Relaxed point defects in MoTe3Ga (P3)

Each is one defect in a periodic cell, named by the atoms that it adds and removes. Nearby atoms may have rearranged, and its site needn't be the most stable one. Unless it was free, the lattice is the bulk crystal's, which may come from another functional.

Mo in place of one Ga atom (Ga35Mo37Te108, charge +1, atomic moments summing to 1.7 μB), loosely relaxed in r2SCAN+rVV10:
180
Lattice="10.6019 6.121 0 0 12.2421 0 0 0 39.6517" pbc="T T T"
Mo 0.006 4.07 0.042
Mo 3.544 4.07 0.037
Mo 1.764 7.137 0.035
Mo 5.311 7.136 0.037
Mo 8.841 7.141 0.045
Mo 0.009 10.188 0.034
Mo 3.54 10.2 0.041
Mo 7.07 10.196 0.045
Mo 1.773 13.256 0.044
Mo 5.3 13.255 0.038
Mo 8.847 13.262 0.036
Mo 7.071 16.319 0.035
Te 1.78 5.088 1.832
Te 5.311 5.102 1.836
Te 0.006 8.158 1.848
Te 3.529 8.152 1.83
Te 7.071 8.156 1.85
Te 1.771 11.215 1.842
Te 5.306 11.216 1.848
Te 8.844 11.227 1.835
Te 3.539 14.277 1.849
Te 7.064 14.277 1.829
Te 8.847 17.328 1.832
Te 0.002 2.034 1.851
Te 8.086 6.138 5.636
Te 4.637 4.073 5.702
Te 1.141 6.14 5.668
Te 4.64 8.202 5.697
Te 8.248 10.188 5.707
Te 8.239 14.28 5.667
Te 1.215 1.854 6.02
Te 1.113 10.379 6.01
Te 4.657 12.255 5.952
Ga 9.338 8.107 6.929
Ga 9.26 16.369 6.942
Ga 2.285 4.101 6.973
Ga 5.765 6.143 6.963
Ga 2.28 8.183 6.973
Ga 5.934 10.152 6.973
Ga 9.418 12.255 6.962
Ga 5.937 14.347 6.967
Mo 0.717 12.25 8.174
Ga 3.198 12.244 8.179
Ga 2.277 4.102 9.386
Ga 5.761 6.14 9.401
Ga 9.336 8.11 9.403
Ga 2.267 8.182 9.389
Ga 5.936 10.148 9.391
Ga 9.415 12.259 9.397
Ga 5.938 14.348 9.395
Ga 9.259 16.369 9.395
Te 1.212 1.85 10.329
Te 1.109 10.384 10.343
Te 4.662 12.255 10.408
Te 8.257 10.187 10.648
Te 4.63 4.069 10.655
Te 1.133 6.138 10.698
Te 8.093 6.14 10.705
Te 4.631 8.2 10.657
Te 8.243 14.285 10.689
Te 0.005 8.155 14.446
Te 7.069 8.154 14.442
Te 10.598 8.154 14.442
Te 5.307 11.207 14.446
Te 3.537 14.272 14.443
Te 1.782 5.079 14.463
Te 5.313 5.104 14.457
Te 3.52 8.15 14.464
Te 1.774 11.217 14.452
Te 8.848 11.229 14.46
Te 7.056 14.275 14.464
Te 8.849 17.319 14.463
Mo 8.839 7.132 16.247
Mo 7.077 10.194 16.247
Mo 1.766 13.258 16.248
Mo 0.006 4.067 16.253
Mo 3.552 4.068 16.255
Mo 1.761 7.126 16.258
Mo 5.305 7.139 16.254
Mo 0.016 10.186 16.258
Mo 3.54 10.197 16.254
Mo 5.298 13.245 16.254
Mo 8.84 13.265 16.256
Mo 7.07 16.316 16.259
Te -0.001 2.03 18.051
Te 1.774 5.085 18.054
Te 5.307 5.099 18.058
Te 0.003 8.153 18.062
Te 3.533 8.155 18.054
Te 7.074 8.156 18.051
Te 1.775 11.22 18.055
Te 5.309 11.208 18.053
Te 8.84 11.217 18.051
Te 3.535 14.271 18.053
Te 7.065 14.274 18.056
Te 8.843 17.336 18.052
Te 3.537 4.064 21.556
Te 1.76 7.117 21.557
Te 5.292 7.131 21.557
Te 8.828 7.118 21.557
Te 0.004 10.186 21.555
Te 3.531 10.186 21.556
Te 7.071 10.186 21.556
Te 10.598 10.186 21.556
Te 5.294 13.238 21.556
Te 1.758 13.252 21.557
Te 8.826 13.252 21.556
Te 7.065 16.307 21.556
Mo 1.765 5.075 23.358
Mo 5.303 5.091 23.357
Mo 3.518 8.149 23.358
Mo 7.063 8.145 23.355
Mo 10.586 8.149 23.358
Mo 1.769 11.213 23.357
Mo 5.299 11.196 23.358
Mo 8.837 11.212 23.358
Mo 3.529 14.265 23.355
Mo 7.052 14.269 23.357
Mo 10.597 14.266 23.354
Mo 8.833 17.317 23.358
Te 1.755 1.016 25.153
Te 3.545 4.063 25.152
Te 1.756 7.112 25.153
Te 5.289 7.137 25.152
Te 8.824 7.111 25.154
Te 0.011 10.184 25.153
Te 3.53 10.185 25.166
Te 7.079 10.184 25.154
Te 10.598 10.185 25.166
Te 5.29 13.232 25.154
Te 8.823 13.258 25.152
Te 7.064 16.306 25.165
Te 2.371 4.101 29.017
Te 5.918 6.138 29.019
Te 2.382 8.183 29.018
Te 9.449 8.185 29.013
Te 5.91 10.223 29.017
Te 2.381 12.26 29.02
Te 9.45 12.256 29.018
Te 5.916 14.304 29.018
Te 9.441 16.345 29.018
Ga 1.197 2.06 30.271
Ga 4.734 4.101 30.268
Ga 1.202 6.14 30.274
Ga 8.272 6.144 30.274
Ga 4.735 8.182 30.27
Ga 1.201 10.221 30.27
Ga 8.27 10.22 30.271
Ga 4.736 12.261 30.273
Ga 8.27 14.301 30.271
Ga 1.199 2.062 32.702
Ga 4.732 4.106 32.7
Ga 1.199 6.147 32.705
Ga 8.266 6.145 32.705
Ga 4.729 8.184 32.702
Ga 1.197 10.229 32.701
Ga 8.264 10.229 32.702
Ga 4.733 12.268 32.704
Ga 8.263 14.305 32.703
Te 2.38 4.101 33.954
Te 5.91 6.149 33.957
Te 2.371 8.189 33.957
Te 9.44 8.188 33.953
Te 5.91 10.221 33.954
Te 2.38 12.27 33.958
Te 9.446 12.272 33.958
Te 5.904 14.309 33.959
Te 9.446 16.341 33.956
Te 0.011 2.033 37.896
Te 1.768 5.097 37.892
Te 5.302 5.093 37.887
Te 8.839 5.105 37.893
Te 0.004 8.156 37.873
Te 3.543 8.158 37.893
Te 7.074 8.159 37.887
Te 1.77 11.214 37.893
Te 5.304 11.221 37.894
Te 8.835 11.211 37.896
Te 3.535 14.275 37.884
Te 7.076 14.276 37.891

Mo in place of one Ga atom (Ga35Mo37Te108, charge -1, atomic moments summing to 1.7 μB), loosely relaxed in r2SCAN+rVV10:
180
Lattice="10.6019 6.121 0 0 12.2421 0 0 0 39.6517" pbc="T T T"
Te 3.533 2.039 1.789
Te 1.769 5.095 1.774
Te 5.303 5.103 1.776
Te -0.001 8.159 1.784
Te 3.527 8.158 1.776
Te 7.068 8.159 1.792
Te 10.598 8.16 1.777
Te 1.767 11.226 1.777
Te 5.303 11.216 1.775
Te 8.836 11.226 1.776
Te 7.062 14.28 1.774
Te 8.839 17.334 1.777
Te 1.184 2.032 5.698
Te 4.704 4.066 5.696
Te 1.173 6.12 5.699
Te 8.241 6.121 5.698
Te 4.716 8.152 5.698
Te 1.17 10.188 5.695
Te 8.239 10.187 5.695
Te 4.707 12.241 5.698
Te 8.251 14.273 5.698
Ga 2.351 4.078 6.96
Ga 5.885 6.108 6.958
Ga 2.358 8.156 6.959
Ga 9.427 8.156 6.959
Ga 5.885 10.198 6.959
Ga 2.351 12.229 6.958
Ga 9.419 12.229 6.958
Ga 5.892 14.277 6.959
Ga 9.418 16.32 6.959
Ga 2.349 4.076 9.387
Ga 5.883 6.105 9.385
Ga 2.361 8.153 9.387
Ga 9.429 8.153 9.386
Ga 5.884 10.198 9.386
Ga 2.349 12.227 9.385
Ga 9.417 12.227 9.385
Ga 5.894 14.274 9.386
Ga 9.417 16.319 9.386
Te 1.186 2.029 10.643
Te 4.703 4.062 10.642
Te 1.169 6.12 10.64
Te 8.237 6.121 10.64
Te 4.72 8.15 10.642
Te 1.169 10.184 10.642
Te 8.238 10.184 10.642
Te 4.703 12.242 10.641
Te 8.253 14.27 10.642
Te 1.779 5.087 14.488
Te 5.312 5.115 14.489
Te 0.003 8.161 14.476
Te 3.521 8.162 14.49
Te 7.071 8.162 14.475
Te 10.589 8.162 14.489
Te 1.778 11.236 14.488
Te 5.313 11.209 14.488
Te 8.846 11.236 14.488
Te 3.537 14.283 14.474
Te 7.055 14.283 14.489
Te 8.847 17.329 14.488
Mo 1.771 1.032 16.283
Mo 0.006 4.082 16.286
Mo 3.546 4.076 16.282
Mo 1.762 7.133 16.283
Mo 8.83 7.134 16.282
Mo 5.305 7.152 16.283
Mo 0.013 10.197 16.282
Mo 3.54 10.204 16.285
Mo 7.081 10.198 16.282
Mo 5.296 13.255 16.283
Mo 8.838 13.272 16.283
Mo 7.074 16.324 16.286
Te 1.776 5.095 18.087
Te 5.306 5.107 18.085
Te 0.003 8.161 18.087
Te 3.531 8.161 18.084
Te 7.072 8.161 18.087
Te 10.599 8.161 18.085
Te 1.773 11.229 18.085
Te 5.31 11.217 18.086
Te 8.841 11.228 18.086
Te 3.537 14.282 18.088
Te 7.064 14.282 18.085
Te 8.844 17.337 18.086
Te 1.761 1.027 21.579
Te 3.539 4.081 21.58
Te 7.066 4.082 21.574
Te 1.763 7.135 21.579
Te 5.295 7.148 21.579
Te 8.832 7.136 21.581
Te 0.006 10.203 21.58
Te 3.534 10.204 21.579
Te 7.073 10.204 21.581
Te 10.6 10.203 21.578
Te 5.297 13.257 21.58
Te 8.829 13.267 21.581
Mo 3.531 2.039 23.378
Mo 1.766 5.091 23.381
Mo 5.308 5.109 23.379
Mo 3.522 8.166 23.38
Mo 7.065 8.164 23.378
Mo 10.592 8.167 23.381
Mo 1.773 11.231 23.38
Mo 5.303 11.214 23.382
Mo 8.84 11.228 23.382
Mo 7.055 14.289 23.38
Mo 10.6 14.282 23.377
Mo 8.833 17.331 23.379
Te 1.758 1.034 25.18
Te 3.551 4.081 25.175
Te 7.066 4.081 25.194
Te 1.758 7.128 25.177
Te 8.826 7.126 25.175
Te 5.291 7.156 25.175
Te 0.016 10.202 25.175
Te 3.533 10.203 25.192
Te 7.082 10.201 25.182
Te 10.601 10.202 25.193
Te 5.294 13.251 25.179
Te 8.824 13.277 25.176
Te 2.333 4.104 28.974
Te 5.887 6.142 29.001
Te 2.362 8.176 29.008
Te 9.408 8.18 28.989
Te 5.842 10.278 29.038
Te 2.402 12.246 29.017
Te 9.416 12.244 29.008
Te 5.859 14.269 29.036
Te 9.41 16.331 28.984
Ga 1.179 2.034 30.205
Ga 4.701 4.089 30.231
Ga 1.174 6.134 30.246
Ga 8.244 6.124 30.245
Ga 1.176 10.23 30.244
Ga 8.204 10.205 30.238
Ga 8.218 14.297 30.249
Ga 4.727 8.203 30.26
Ga 4.679 12.291 30.537
Ga 1.162 2.076 32.63
Ga 4.684 4.114 32.658
Ga 8.243 6.128 32.676
Ga 1.18 6.172 32.669
Ga 4.725 8.204 32.702
Ga 8.286 10.211 32.668
Ga 1.167 10.256 32.679
Ga 8.219 14.297 32.682
Mo 4.828 12.033 33.075
Te 2.335 4.103 33.907
Te 5.882 6.132 33.923
Te 2.348 8.202 33.934
Te 9.448 8.153 33.913
Te 2.341 12.327 33.917
Te 9.432 12.264 33.92
Te 5.83 14.314 33.909
Te 9.42 16.327 33.943
Te 6.124 9.982 34.197
Te 0.005 2.036 37.832
Te 3.532 2.038 37.815
Te 1.764 5.104 37.829
Te 5.296 5.094 37.83
Te 8.832 5.106 37.83
Te 3.542 8.159 37.831
Te 7.071 8.153 37.825
Te 1.763 11.216 37.827
Te 5.296 11.226 37.837
Te 8.827 11.212 37.828
Te 7.072 14.28 37.826
Te 10.601 14.28 37.817
Mo -0.001 4.08 39.629
Mo 3.533 4.072 39.63
Mo 1.763 7.141 39.628
Mo 5.307 7.141 39.633
Mo 8.832 7.139 39.635
Mo 0 10.195 39.629
Mo 3.531 10.2 39.631
Mo 7.068 10.192 39.632
Mo 1.773 13.262 39.63
Mo 5.296 13.266 39.63
Mo 8.838 13.261 39.627
Mo 7.069 16.32 39.629

Mo in place of one Ga atom (Ga35Mo37Te108, charge -3), loosely relaxed in r2SCAN+rVV10:
180
Lattice="10.6019 6.121 0 0 12.2421 0 0 0 39.6517" pbc="T T T"
Te 1.772 5.094 1.773
Te 5.301 5.1 1.767
Te -0.001 8.157 1.786
Te 3.529 8.157 1.768
Te 7.066 8.154 1.793
Te 10.6 8.156 1.769
Te 1.769 11.226 1.777
Te 5.301 11.218 1.775
Te 8.837 11.225 1.772
Te 3.534 14.279 1.779
Te 7.061 14.278 1.77
Te 8.835 17.335 1.772
Te 1.179 2.044 5.692
Te 4.7 4.081 5.692
Te 1.168 6.134 5.692
Te 8.238 6.135 5.691
Te 4.713 8.166 5.692
Te 1.166 10.201 5.69
Te 8.234 10.2 5.692
Te 4.704 12.256 5.693
Te 8.247 14.287 5.694
Ga 2.346 4.091 6.961
Ga 5.884 6.123 6.96
Ga 2.355 8.17 6.961
Ga 9.423 8.168 6.962
Ga 5.881 10.212 6.962
Ga 2.348 12.242 6.96
Ga 9.416 12.242 6.961
Ga 5.888 14.29 6.962
Ga 9.415 16.334 6.961
Ga 2.351 4.081 9.396
Ga 5.884 6.115 9.395
Ga 2.362 8.161 9.396
Ga 9.429 8.16 9.396
Ga 5.885 10.201 9.396
Ga 2.349 12.233 9.395
Ga 9.418 12.234 9.395
Ga 5.895 14.281 9.396
Ga 9.419 16.324 9.396
Te 1.185 2.038 10.658
Te 4.703 4.072 10.655
Te 1.17 6.129 10.652
Te 8.237 6.129 10.653
Te 4.718 8.159 10.66
Te 1.169 10.192 10.657
Te 8.237 10.193 10.656
Te 4.703 12.25 10.652
Te 8.253 14.279 10.658
Te 1.779 5.083 14.475
Te 5.312 5.11 14.486
Te 0.004 8.157 14.46
Te 3.52 8.158 14.487
Te 7.073 8.16 14.46
Te 10.588 8.159 14.486
Te 1.778 11.233 14.486
Te 5.315 11.206 14.475
Te 8.847 11.232 14.485
Te 3.538 14.279 14.458
Te 7.054 14.278 14.486
Te 8.848 17.326 14.476
Mo 1.782 1.035 16.275
Mo 0.016 4.084 16.28
Mo 3.537 4.065 16.274
Mo 1.751 7.124 16.275
Mo 8.821 7.126 16.275
Mo 5.316 7.155 16.275
Mo 0.004 10.187 16.274
Mo 3.551 10.206 16.279
Mo 7.073 10.19 16.275
Mo 5.285 13.247 16.275
Mo 8.849 13.274 16.276
Mo 7.084 16.325 16.279
Te 1.777 5.093 18.086
Te 5.305 5.104 18.072
Te 0.004 8.158 18.087
Te 3.53 8.157 18.072
Te 7.073 8.16 18.086
Te 10.598 8.158 18.074
Te 1.772 11.226 18.073
Te 5.311 11.215 18.086
Te 8.841 11.225 18.076
Te 3.538 14.28 18.088
Te 7.063 14.278 18.074
Te 8.845 17.335 18.084
Te 1.762 1.023 21.572
Te 0.006 4.077 21.568
Te 3.542 4.078 21.578
Te 7.066 4.088 21.568
Te 1.763 7.134 21.574
Te 5.297 7.146 21.578
Te 8.836 7.135 21.572
Te 0.004 10.204 21.572
Te 3.527 10.199 21.566
Te 7.079 10.197 21.565
Te 5.292 13.253 21.567
Te 8.831 13.273 21.565
Mo 1.769 5.091 23.374
Mo 5.308 5.106 23.378
Mo -0.001 8.165 23.371
Mo 3.522 8.167 23.372
Mo 7.074 8.158 23.372
Mo 10.596 8.161 23.376
Mo 1.77 11.229 23.374
Mo 5.3 11.2 23.36
Mo 8.849 11.232 23.361
Mo 3.527 14.277 23.375
Mo 7.051 14.292 23.361
Mo 8.836 17.337 23.375
Te 1.76 1.025 25.19
Te 0.001 4.079 25.182
Te 3.547 4.077 25.18
Te 1.76 7.129 25.176
Te 8.834 7.13 25.188
Te 5.293 7.157 25.173
Te 0.01 10.203 25.184
Te 3.53 10.201 25.184
Te 7.096 10.206 25.157
Te 5.294 13.232 25.152
Te 8.817 13.283 25.153
Te 7.071 16.322 25.187
Te 5.753 10.122 28.701
Te 9.504 12.203 28.703
Te 5.825 14.403 28.667
Te 5.888 6.114 28.994
Te 2.298 4.071 29.07
Te 2.276 8.162 29.093
Te 9.3 8.319 29.295
Te 2.544 12.247 29.31
Te 9.364 16.2 29.287
Ga 4.735 4.031 30.19
Ga 4.707 8.183 30.185
Ga 7.927 13.807 30.213
Ga 1.044 6.099 30.276
Ga 8.214 6.12 30.294
Ga 7.881 10.663 30.256
Ga 1.14 2.015 30.361
Ga 1.184 10.231 30.39
Ga 5.2 12.251 30.423
Mo 7.089 12.269 32.226
Ga 4.773 4.021 32.631
Ga 4.728 8.25 32.616
Ga 1.082 6.099 32.728
Ga 8.168 6.142 32.708
Ga 1.265 1.973 32.781
Ga 1.281 10.291 32.801
Ga 8.326 14.351 32.843
Ga 8.217 10.156 32.928
Te 2.411 4.096 33.919
Te 5.825 6.158 33.925
Te 2.369 8.128 33.911
Te 5.656 10.39 33.855
Te 5.802 14.184 33.908
Te 9.408 8.15 33.98
Te 9.434 16.368 33.965
Te 2.405 12.262 34.073
Te 9.484 12.256 34.243
Te 0.007 2.036 37.826
Te 1.761 5.106 37.818
Te 5.297 5.091 37.821
Te 8.834 5.105 37.829
Te 0 8.161 37.811
Te 3.541 8.158 37.828
Te 7.066 8.159 37.809
Te 1.761 11.207 37.823
Te 5.301 11.22 37.823
Te 8.822 11.206 37.842
Te 3.534 14.278 37.804
Te 7.075 14.277 37.813
Mo 0.005 4.079 39.629
Mo 3.53 4.072 39.622
Mo 1.76 7.138 39.627
Mo 5.311 7.139 39.626
Mo 8.826 7.143 39.629
Mo 0.001 10.193 39.633
Mo 3.533 10.202 39.629
Mo 7.061 10.185 39.638
Mo 1.776 13.256 39.622
Mo 5.299 13.261 39.622
Mo 8.839 13.264 39.625
Mo 7.068 16.316 39.624

Mo in place of one Ga atom (Ga35Mo37Te108, charge -2, atomic moments summing to 0.9 μB), loosely relaxed in r2SCAN+rVV10:
180
Lattice="10.6019 6.121 0 0 12.2421 0 0 0 39.6517" pbc="T T T"
Te 1.771 5.093 1.768
Te 5.301 5.098 1.765
Te 0 8.157 1.783
Te 3.53 8.156 1.766
Te 7.066 8.153 1.789
Te 10.6 8.155 1.766
Te 1.77 11.225 1.774
Te 5.301 11.218 1.77
Te 8.836 11.222 1.77
Te 3.533 14.279 1.774
Te 7.061 14.278 1.767
Te 8.835 17.336 1.767
Te 1.181 2.042 5.703
Te 4.703 4.075 5.701
Te 1.17 6.131 5.701
Te 8.238 6.13 5.701
Te 4.715 8.163 5.703
Te 1.169 10.196 5.701
Te 8.237 10.196 5.701
Te 4.704 12.251 5.701
Te 8.249 14.284 5.703
Ga 2.349 4.09 6.96
Ga 5.883 6.12 6.96
Ga 2.356 8.165 6.962
Ga 9.424 8.166 6.962
Ga 5.883 10.211 6.961
Ga 2.349 12.24 6.96
Ga 9.417 12.24 6.96
Ga 5.89 14.286 6.962
Ga 9.417 16.332 6.961
Ga 2.347 4.088 9.387
Ga 5.883 6.117 9.387
Ga 2.356 8.164 9.389
Ga 9.424 8.164 9.389
Ga 5.881 10.209 9.388
Ga 2.349 12.238 9.387
Ga 9.417 12.238 9.387
Ga 5.89 14.285 9.389
Ga 9.415 16.33 9.388
Te 1.183 2.04 10.645
Te 4.7 4.075 10.646
Te 1.168 6.13 10.648
Te 8.236 6.131 10.648
Te 4.717 8.161 10.645
Te 1.166 10.196 10.646
Te 8.235 10.196 10.646
Te 4.702 12.251 10.648
Te 8.25 14.282 10.645
Te 1.78 5.083 14.484
Te 5.313 5.111 14.485
Te 0.004 8.157 14.469
Te 3.522 8.158 14.486
Te 7.073 8.158 14.469
Te 10.59 8.158 14.486
Te 1.78 11.232 14.486
Te 5.314 11.204 14.485
Te 8.847 11.232 14.486
Te 3.539 14.278 14.469
Te 7.056 14.279 14.487
Te 8.847 17.325 14.484
Mo 1.772 1.027 16.278
Mo 0.007 4.079 16.282
Mo 3.547 4.072 16.278
Mo 1.763 7.13 16.279
Mo 5.306 7.148 16.278
Mo 8.831 7.13 16.278
Mo 0.013 10.193 16.278
Mo 3.541 10.199 16.282
Mo 7.082 10.193 16.279
Mo 5.297 13.251 16.279
Mo 8.839 13.269 16.279
Mo 7.075 16.321 16.282
Te 1.777 5.092 18.085
Te 5.307 5.104 18.083
Te 0.004 8.158 18.086
Te 3.532 8.158 18.084
Te 7.072 8.158 18.086
Te 10.599 8.158 18.083
Te 1.773 11.225 18.083
Te 5.31 11.213 18.086
Te 8.841 11.225 18.084
Te 3.537 14.279 18.086
Te 7.065 14.279 18.084
Te 8.844 17.334 18.085
Te 1.762 1.024 21.578
Te 0.006 4.077 21.571
Te 3.541 4.078 21.581
Te 7.066 4.087 21.571
Te 1.763 7.134 21.577
Te 5.297 7.145 21.582
Te 8.834 7.135 21.576
Te 0.004 10.204 21.576
Te 3.528 10.198 21.568
Te 7.079 10.196 21.568
Te 5.292 13.253 21.571
Te 8.831 13.273 21.569
Mo 1.769 5.091 23.375
Mo 5.307 5.105 23.378
Mo -0.001 8.166 23.372
Mo 3.52 8.167 23.373
Mo 7.074 8.159 23.373
Mo 10.593 8.161 23.375
Mo 1.77 11.228 23.374
Mo 5.301 11.2 23.362
Mo 8.848 11.231 23.362
Mo 3.529 14.277 23.376
Mo 7.051 14.291 23.364
Mo 8.837 17.336 23.374
Te 1.759 1.025 25.187
Te 0.001 4.078 25.185
Te 3.547 4.077 25.183
Te 1.759 7.128 25.178
Te 8.833 7.13 25.187
Te 5.293 7.156 25.175
Te 0.01 10.203 25.185
Te 3.53 10.201 25.188
Te 7.095 10.205 25.163
Te 5.295 13.232 25.16
Te 8.818 13.282 25.159
Te 7.072 16.322 25.189
Te 5.752 10.136 28.702
Te 9.502 12.209 28.707
Te 5.817 14.386 28.664
Te 5.885 6.115 29.003
Te 2.304 4.074 29.065
Te 2.28 8.166 29.094
Te 9.315 8.316 29.279
Te 2.535 12.254 29.289
Te 9.367 16.206 29.281
Ga 4.738 4.023 30.191
Ga 4.71 8.195 30.19
Ga 7.892 10.643 30.249
Ga 7.933 13.827 30.209
Ga 1.052 6.1 30.274
Ga 8.222 6.125 30.293
Ga 1.146 2.02 30.361
Ga 1.187 10.24 30.387
Ga 5.175 12.253 30.417
Mo 7.072 12.265 32.208
Ga 4.78 3.998 32.632
Ga 4.737 8.273 32.622
Ga 1.078 6.106 32.727
Ga 8.161 6.141 32.705
Ga 1.273 1.969 32.78
Ga 1.288 10.302 32.799
Ga 8.196 10.145 32.942
Ga 8.308 14.354 32.858
Te 2.412 4.101 33.907
Te 5.805 6.157 33.903
Te 2.374 8.133 33.902
Te 5.677 10.392 33.874
Te 5.82 14.183 33.92
Te 9.449 16.37 33.943
Te 9.421 8.145 33.958
Te 2.389 12.268 34.088
Te 9.472 12.252 34.243
Te 0.008 2.034 37.821
Te 1.76 5.105 37.817
Te 5.297 5.089 37.818
Te 8.833 5.105 37.828
Te 0 8.16 37.811
Te 3.541 8.158 37.824
Te 7.065 8.157 37.808
Te 1.763 11.206 37.817
Te 5.299 11.22 37.821
Te 8.82 11.204 37.839
Te 3.533 14.276 37.8
Te 7.076 14.275 37.814
Mo 0.003 4.076 39.627
Mo 3.53 4.072 39.62
Mo 1.763 7.139 39.626
Mo 5.309 7.136 39.625
Mo 8.829 7.144 39.627
Mo 0.003 10.194 39.632
Mo 3.532 10.2 39.628
Mo 7.061 10.184 39.636
Mo 1.773 13.252 39.619
Mo 5.3 13.262 39.62
Mo 8.838 13.262 39.627
Mo 7.065 16.314 39.623

Mo in place of one Te atom (Ga36Mo37Te107, charge +2), loosely relaxed in r2SCAN+rVV10:
180
Lattice="10.6019 6.121 0 0 12.2421 0 0 0 39.6517" pbc="T T T"
Mo 1.735 1.082 0.005
Mo 0.073 3.94 0.023
Mo 3.613 4.076 0.04
Mo 0.067 10.172 0.044
Mo 3.591 10.215 0.048
Mo 7.104 10.202 0.033
Mo 5.339 13.249 0.046
Mo 1.8 7.113 0.06
Mo 5.394 7.125 0.064
Mo 9.045 7.224 0.063
Mo 8.921 13.251 0.059
Mo 7.136 16.347 0.068
Mo 0.136 2.052 1.604
Te 3.579 8.152 1.84
Te 8.924 11.156 1.828
Te 1.796 11.283 1.833
Te 7.115 14.275 1.844
Te 1.81 5.012 1.853
Te 5.369 5.104 1.872
Te 0.063 8.15 1.883
Te 7.202 8.179 1.861
Te 5.354 11.214 1.856
Te 3.538 14.282 1.85
Te 8.959 17.389 1.857
Te 1.056 2.039 5.482
Te 4.642 4.053 5.634
Te 1.098 6.136 5.612
Te 8.149 6.1 5.641
Te 4.68 8.149 5.628
Te 1.096 10.177 5.615
Te 8.147 10.214 5.628
Te 4.647 12.25 5.618
Te 8.193 14.273 5.639
Ga 2.264 4.071 6.832
Ga 9.336 8.161 6.846
Ga 2.267 12.251 6.821
Ga 5.806 6.105 6.916
Ga 2.317 8.157 6.869
Ga 5.803 10.205 6.908
Ga 9.355 12.238 6.904
Ga 5.838 14.27 6.906
Ga 9.355 16.314 6.907
Ga 2.276 4.05 9.276
Ga 5.821 6.109 9.34
Ga 2.317 8.148 9.298
Ga 9.375 8.156 9.282
Ga 5.816 10.202 9.334
Ga 9.362 12.229 9.33
Ga 2.275 12.254 9.268
Ga 5.845 14.268 9.335
Ga 9.366 16.316 9.334
Te 1.131 6.105 10.541
Te 1.136 10.195 10.54
Te 1.114 2.029 10.558
Te 4.625 4.061 10.556
Te 8.19 6.129 10.559
Te 4.657 8.153 10.581
Te 8.182 10.176 10.558
Te 4.618 12.242 10.559
Te 8.201 14.269 10.587
Te 1.783 5.091 14.485
Te 5.314 5.104 14.481
Te 0.006 8.158 14.473
Te 3.531 8.161 14.487
Te 7.074 8.159 14.473
Te 10.599 8.16 14.486
Te 1.779 11.225 14.484
Te 5.317 11.212 14.483
Te 8.847 11.227 14.484
Te 3.538 14.279 14.474
Te 7.065 14.281 14.488
Te 8.851 17.333 14.486
Mo 0.013 4.079 16.287
Mo 3.553 4.074 16.284
Mo 1.771 7.134 16.285
Mo 5.31 7.143 16.283
Mo 8.84 7.134 16.285
Mo 0.019 10.194 16.285
Mo 3.547 10.201 16.286
Mo 7.086 10.195 16.284
Mo 1.775 13.265 16.285
Mo 5.305 13.254 16.284
Mo 8.844 13.265 16.284
Mo 7.081 16.321 16.287
Te 0.004 2.037 18.083
Te 1.785 5.094 18.084
Te 5.316 5.103 18.083
Te 0.01 8.156 18.086
Te 3.539 8.159 18.081
Te 7.077 8.157 18.085
Te 1.782 11.224 18.083
Te 5.318 11.215 18.084
Te 8.85 11.224 18.083
Te 3.543 14.278 18.086
Te 7.072 14.279 18.082
Te 8.852 17.337 18.084
Te 1.76 1.026 21.566
Te 3.537 4.082 21.565
Te 7.065 4.082 21.563
Te 1.762 7.136 21.566
Te 5.294 7.146 21.566
Te 8.831 7.136 21.566
Te 0.003 10.203 21.565
Te 3.531 10.203 21.564
Te 7.071 10.203 21.564
Te 10.599 10.203 21.564
Te 5.296 13.258 21.566
Te 8.828 13.267 21.566
Mo 3.531 2.041 23.362
Mo 1.766 5.095 23.364
Mo 5.303 5.106 23.363
Mo 3.524 8.165 23.364
Mo 7.066 8.162 23.361
Mo 10.593 8.166 23.365
Mo 1.769 11.227 23.364
Mo 5.3 11.216 23.364
Mo 8.837 11.227 23.363
Mo 7.058 14.287 23.364
Mo 10.6 14.283 23.361
Mo 8.833 17.337 23.364
Te 1.762 1.028 25.163
Te 0 4.082 25.175
Te 3.543 4.081 25.162
Te 7.068 4.082 25.175
Te 1.763 7.134 25.164
Te 5.297 7.149 25.161
Te 8.831 7.134 25.163
Te 0.008 10.202 25.162
Te 3.533 10.203 25.175
Te 7.077 10.201 25.162
Te 5.297 13.255 25.164
Te 8.83 13.27 25.162
Te 2.348 4.089 29.051
Te 5.887 6.126 29.059
Te 2.356 8.174 29.052
Te 9.421 8.17 29.074
Te 5.881 10.21 29.053
Te 2.357 12.24 29.058
Te 9.429 12.247 29.055
Te 5.889 14.297 29.056
Te 9.415 16.326 29.056
Ga 1.181 2.046 30.307
Ga 4.705 4.09 30.308
Ga 1.18 6.131 30.305
Ga 8.239 6.119 30.313
Ga 4.707 8.171 30.309
Ga 1.171 10.207 30.307
Ga 8.238 10.217 30.308
Ga 4.714 12.251 30.306
Ga 8.241 14.286 30.308
Ga 1.163 2.054 32.736
Ga 4.703 4.095 32.741
Ga 1.174 6.138 32.737
Ga 8.227 6.125 32.741
Ga 4.702 8.176 32.741
Ga 1.168 10.218 32.738
Ga 8.233 10.222 32.736
Ga 4.708 12.26 32.738
Ga 8.235 14.296 32.74
Te 2.348 4.09 34
Te 5.879 6.141 34.01
Te 2.343 8.181 34.006
Te 9.397 8.176 33.984
Te 5.885 10.215 34.005
Te 2.352 12.266 33.998
Te 9.42 12.262 34
Te 5.878 14.3 34.01
Te 9.418 16.332 34.009
Te 0.086 2.034 37.695
Te 1.852 5.1 37.882
Te 5.391 5.107 37.903
Te 0.06 8.125 37.886
Te 3.602 8.143 37.929
Te 7.143 8.167 37.886
Te 1.805 11.186 37.868
Te 5.33 11.232 37.885
Te 8.869 11.208 37.882
Te 3.611 14.303 37.854
Te 7.142 14.287 37.927
Te 8.911 17.346 37.909
